Relaxed surfaces of TiPbO4 (P2/c)

Miller indices refer to the conventional cell with roughly a = 4.8 Å, b = 5.8 Å, c = 5.2 Å, beta = 90.5°. A slab's termination, or an adsorbate's site, needn't be the most stable one. Unless it was free, the lattice is the bulk crystal's, which may come from another functional.

A (221) slab (48 O, 12 Pb and 12 Ti atoms), relaxed in r2SCAN:
72
Lattice="7.4909 0 0 -3.3275 11.0548 0 0 0 23.8991" pbc="T T F"
O 3.871 0.781 7.194
Pb 2.498 10.497 7.189
O 5.588 2.965 7.316
O 1.746 1.599 7.58
O 2.876 4.098 7.603
O 0.114 9.194 7.567
O 5.44 6.427 7.755
O -2.614 9.993 7.832
Ti -0.909 10.719 7.84
Ti 3.87 2.571 7.854
O 4.227 7.047 7.929
Pb -0.018 2.491 8.115
O 0.916 6.78 8.901
Pb 2.771 5.632 9.048
O 2.342 9.158 8.995
O 6.465 0.856 9.064
O 0.156 4.303 9.102
Ti -0.961 5.871 9.247
Ti 0.587 8.619 9.291
Pb 4.42 8.758 9.568
O -0.483 10.488 9.595
O 3.875 2.397 9.685
O 4.897 5.083 9.758
O -1.19 7.732 9.845
O 0.983 2.013 10.589
O 2.333 4.508 10.83
O 3.412 7.256 10.823
Ti 6.707 0.944 10.903
Pb 2.838 1.049 11.003
O 4.363 10.318 11.016
O -0.386 5.542 11.155
O 6.338 2.853 11.259
Ti 0.602 3.888 11.273
O 0.807 8.601 11.324
O 4.982 0.359 11.351
Pb 4.466 3.852 11.431
Pb -0.303 7.203 12.468
O -0.819 10.696 12.548
O 3.356 2.454 12.575
Ti 3.562 7.167 12.627
O -2.175 8.202 12.64
O 4.549 5.513 12.744
O -0.199 0.736 12.883
Pb 1.325 10.005 12.896
Ti -2.544 10.111 12.996
O 0.752 3.798 13.077
O 1.83 6.547 13.069
O 3.181 9.042 13.31
O 5.354 3.323 14.054
O -0.734 5.972 14.141
O 0.289 8.658 14.214
O 4.647 0.567 14.305
Pb -0.257 2.297 14.331
Ti 3.576 2.436 14.608
Ti 5.125 5.184 14.652
O 4.008 6.752 14.797
O -2.302 10.199 14.835
O 1.821 1.897 14.905
Pb 1.393 5.423 14.851
O 3.247 4.274 14.998
Pb 4.181 8.564 15.784
O -0.064 4.008 15.97
Ti 0.293 8.484 16.046
Ti 5.072 0.336 16.059
O 6.777 1.062 16.067
O -1.276 4.628 16.144
O 4.05 1.86 16.332
O 1.287 6.957 16.296
O 2.417 9.456 16.319
O -1.425 8.09 16.583
Pb 1.665 0.558 16.71
O 0.292 10.274 16.705

A (11-1) slab (32 O, 8 Pb and 8 Ti atoms), relaxed in r2SCAN:
48
Lattice="6.902 0 0 -3.1885 6.7784 0 0 0 26.0513" pbc="T T F"
O -0.462 4.905 7.39
O 2.262 4.862 7.508
O 4.566 2.798 7.655
O 2.706 0.634 8.215
O 0.504 2.336 8.18
Pb 2.59 2.895 8.247
Ti 0.918 5.83 8.255
Ti -0.987 3.606 8.54
Pb 0.711 0.159 8.744
O 5.527 0.276 9.088
O -2.315 4.927 9.429
O 0.488 4.788 9.669
O 2.725 3.025 10.381
O 5.504 2.951 10.48
O 0.907 0.906 10.781
Ti 4.157 4.224 11.206
Pb 5.697 1.006 11.271
O 3.616 0.455 11.394
O 2.78 5.546 11.538
Ti 2.287 1.76 11.781
Pb 0.718 5.005 11.764
O -1.393 5.11 12.21
O 0.861 3.035 12.503
O 3.667 2.967 12.64
O 5.899 1.138 13.411
O 1.803 1.071 13.548
O 0.869 5.774 13.841
Ti 0.377 2.345 14.27
Pb -1.243 5.878 14.287
O 3.597 5.337 14.513
O -0.953 3.65 14.657
Pb 3.868 3.1 14.78
Ti 2.22 6.659 14.846
O 1.757 3.2 15.271
O 4.062 1.154 15.572
O -0.061 1.08 15.67
O -1.013 6.096 16.382
O 1.79 5.956 16.622
O 4.038 3.829 16.963
Pb 1.952 3.946 17.307
Ti 3.65 0.499 17.511
Pb 0.074 1.21 17.804
O -0.043 3.472 17.836
Ti -1.443 5.053 17.796
O 2.159 1.769 17.871
O 5 1.307 18.396
O -2.787 6.022 18.543
O -0.063 5.979 18.662

A (012) slab (40 O, 10 Pb and 10 Ti atoms), relaxed in r2SCAN:
60
Lattice="4.7937 0 0 -0.2029 12.6132 0 0 0 28.8898" pbc="T T F"
O 4.648 4.384 7.319
O 3.483 4.27 7.987
Ti 0.078 5.233 9.079
O 0.79 6.848 9.067
O 3.616 8.795 9.224
Pb 2.112 10.39 9.389
O 0.712 12.1 9.78
O 1.201 4.134 10.006
Pb 2.308 2.042 10.085
O 3.59 5.989 10.247
Ti 4.541 7.807 10.38
O 1.063 9.157 10.813
O 3.28 10.942 11.144
Ti -0.158 12.195 11.428
O 0.729 1.467 11.488
O 3.397 3.31 11.633
Pb 2.233 5.184 11.658
O 0.825 6.72 12.003
O 3.566 8.02 12.1
O 3.542 0.7 12.528
Pb 2.178 9.51 12.624
O 0.944 11.433 12.622
Ti 4.546 2.459 12.826
O 1.009 3.879 13.008
O 3.327 5.583 13.46
Ti 4.546 7.028 13.575
O 0.744 8.775 13.995
O 3.262 10.66 14.073
Pb 2.091 12.597 14.068
O 0.832 1.483 14.386
O 3.556 2.729 14.504
Pb 2.094 4.228 14.822
O 0.923 6.165 14.817
O 3.441 8.05 14.895
Ti 4.433 9.797 15.315
O 0.858 11.242 15.43
O 3.379 0.333 15.882
Ti 4.636 1.753 16.064
O 3.241 5.392 16.267
Pb 2.007 7.315 16.265
O 0.846 3.512 16.362
O 0.619 8.805 16.79
O 3.36 10.105 16.887
Pb 1.952 11.64 17.232
O 0.991 0.902 17.257
O 3.659 2.744 17.401
Ti 4.343 4.63 17.462
O 0.905 5.883 17.746
O 3.122 7.668 18.077
Ti 4.437 9.018 18.51
O 0.595 10.836 18.643
Pb 2.079 2.17 18.805
O 3.187 0.077 18.883
O 3.473 4.725 19.11
Pb 2.073 6.435 19.501
O 0.569 8.03 19.666
O 3.395 9.977 19.823
Ti 4.107 11.592 19.811
O 0.702 12.555 20.903
O 4.331 12.441 21.571

A (021) slab (40 O, 10 Pb and 10 Ti atoms), relaxed in r2SCAN:
60
Lattice="4.7937 0 0 -0.4059 11.8059 0 0 0 28.0635" pbc="T T F"
O 0.211 0.594 7.598
O 1.527 0.58 8.032
O 0.353 6.838 8.069
O 0.544 9.572 8.323
Pb 2.148 5.515 8.38
Ti -0.235 11.014 8.979
Ti -0.203 8.021 9.226
Pb 2.429 1.959 9.598
O 3.31 9.626 9.577
O 3.573 3.707 9.691
O 3.155 6.83 9.839
O 3.737 0.427 10.029
O 1.027 5.07 10.492
O 0.681 11.292 10.647
O 0.874 8.09 10.736
O 0.872 2.271 10.947
Ti 4.629 3.916 11.263
Pb 2.092 9.793 11.265
Pb 2.119 6.509 11.72
Ti 4.712 0.662 11.784
O 3.553 2.215 12.059
O 3.51 5.037 12.375
O 3.241 8.263 12.418
O 3.162 11.18 12.511
O 0.782 3.969 13.079
O 1.14 0.717 13.202
O 0.864 9.608 13.161
O 0.721 6.748 13.348
Pb 2.226 2.524 13.67
Ti 4.44 8.305 13.856
Ti 4.539 5.194 14.207
Pb 1.959 10.975 14.393
O 3.464 6.751 14.715
O 3.451 0.976 14.862
O 3.321 3.892 14.902
O 3.403 9.53 14.984
O 1.023 2.319 15.552
O 0.944 5.236 15.646
O 0.675 8.462 15.688
O 0.632 11.284 16.005
Ti 4.673 1.031 16.279
Pb 2.066 6.99 16.343
Pb 2.093 3.706 16.799
Ti 4.35 9.583 16.801
O 3.313 11.228 17.117
O 3.311 5.409 17.328
O 3.504 2.207 17.416
O 3.158 8.429 17.571
O 0.854 1.266 18.034
O 1.03 6.67 18.225
O 0.612 9.792 18.373
O 0.875 3.873 18.486
Pb 1.755 11.54 18.465
Ti 4.388 5.478 18.838
Ti 4.42 2.485 19.084
O 3.641 3.927 19.74
Pb 2.037 7.984 19.683
O 3.064 1.113 20.032
O 3.832 6.661 19.994
O 4.38 1.099 20.465
